Relaxed crystal structures

BaPdCl6 (R-3), relaxed in r2SCAN:
{"group": "R-3", "cell": {"a": 9.309, "c": 8.043}, "sites": [["Ba", "3a", 0, 0, 0], ["Pd", "3b", 0, 0, 0.5], ["Cl", "18f", 0.0615, 0.2247, 0.6732]]}

RbReF6 (R-3), relaxed in r2SCAN:
{"group": "R-3", "cell": {"a": 7.598, "c": 7.673}, "sites": [["Rb", "3a", 0, 0, 0], ["Re", "3b", 0, 0, 0.5], ["F", "18f", 0.0581, 0.2226, 0.6473]]}

BaMoF6 (P-1), relaxed in r2SCAN:
{"group": "P-1", "cell": {"a": 4.775, "b": 4.978, "c": 5.022, "alpha": 97.07, "beta": 97.18, "gamma": 97.66}, "sites": [["Ba", "1a", 0, 0, 0], ["Mo", "1h", 0.5, 0.5, 0.5], ["F", "2i", 0.1685, 0.5691, 0.2686], ["F", "2i", 0.2674, 0.1727, 0.5678], ["F", "2i", 0.435, 0.7407, 0.8316]]}

RbWF6 (R-3), relaxed in r2SCAN:
{"group": "R-3", "cell": {"a": 7.652, "c": 7.598}, "sites": [["Rb", "3a", 0, 0, 0], ["W", "3b", 0, 0, 0.5], ["F", "18f", 0.059, 0.229, 0.6392]]}

BaTaF6 (R-3), relaxed in r2SCAN:
{"group": "R-3", "cell": {"a": 7.552, "c": 7.189}, "sites": [["Ba", "3a", 0, 0, 0], ["Ta", "3b", 0, 0, 0.5], ["F", "18f", 0.077, 0.2456, 0.6534]]}

GaTiF6 (P-1), relaxed in HSE06:
{"group": "P-1", "cell": {"a": 5.275, "b": 5.312, "c": 5.387, "alpha": 61.2, "beta": 61.04, "gamma": 60.25}, "sites": [["Ga", "1a", 0, 0, 0], ["Ti", "1h", 0.5, 0.5, 0.5], ["F", "2i", 0.193, 0.3058, 0.7517], ["F", "2i", 0.2252, 0.8346, 0.2594], ["F", "2i", 0.3178, 0.7402, 0.7762]]}

ZnNbF6 (R-3), relaxed in r2SCANh:
{"group": "R-3", "cell": {"a": 5.218, "c": 14.08}, "sites": [["Zn", "3a", 0, 0, 0], ["Nb", "3b", 0, 0, 0.5], ["F", "18f", 0.0567, 0.3383, 0.0836]]}

InMoF6 (R-3), relaxed in HSE06:
{"group": "R-3", "cell": {"a": 5.519, "c": 14.316}, "sites": [["Mo", "3a", 0, 0, 0], ["In", "3b", 0, 0, 0.5], ["F", "18f", 0.0671, 0.3306, 0.083]]}

RhGeF6 (P-1), relaxed in HSE06:
{"group": "P-1", "cell": {"a": 4.99, "b": 5.22, "c": 5.305, "alpha": 116.49, "beta": 90.19, "gamma": 118.35}, "sites": [["Rh", "1a", 0, 0, 0], ["Ge", "1f", 0.5, 0, 0.5], ["F", "2i", 0.1644, 0.5905, 0.2909], ["F", "2i", 0.2718, 0.1301, 0.7399], ["F", "2i", 0.3932, 0.13, 0.2678]]}
